Relaxed structures: P-3m1 La2O3(0001) on P63/mmc InSe(0001)

1 cell of La2O3(0001) on 1 of InSe(0001), with [2-1-10] along [11-20]; the film is strained by +2.6% and +2.6% in the plane and −3.4% along its normal. The learned potential PET-MAD placed the film on the substrate, for up to three pairs of terminations. DFT then relaxed up to 6 Å on each side of the interface, with the rest of the substrate held and the rest of the film rigid, and the same atoms of each slab alone.

The strained slab of P-3m1 La2O3(0001) alone (6 La and 9 O atoms), relaxed in r2SCAN+rVV10:
15
Lattice="4.0256 0 0 -2.0128 3.4863 0 0 0 30.24" pbc="T T F"
O 1.998 1.113 7.274
La -0.016 2.273 7.815
O 1.999 3.437 9.26
La 1.998 1.112 10.671
O -0.015 2.274 11.286
O 1.998 1.112 13.071
La -0.015 2.274 13.687
O 1.997 3.435 15.121
La 1.998 1.112 16.554
O -0.015 2.274 17.171
O 2.001 1.113 18.931
La -0.017 2.271 19.564
O 2.001 3.443 20.987
La 1.995 1.102 22.472
O -0.016 2.269 23.035
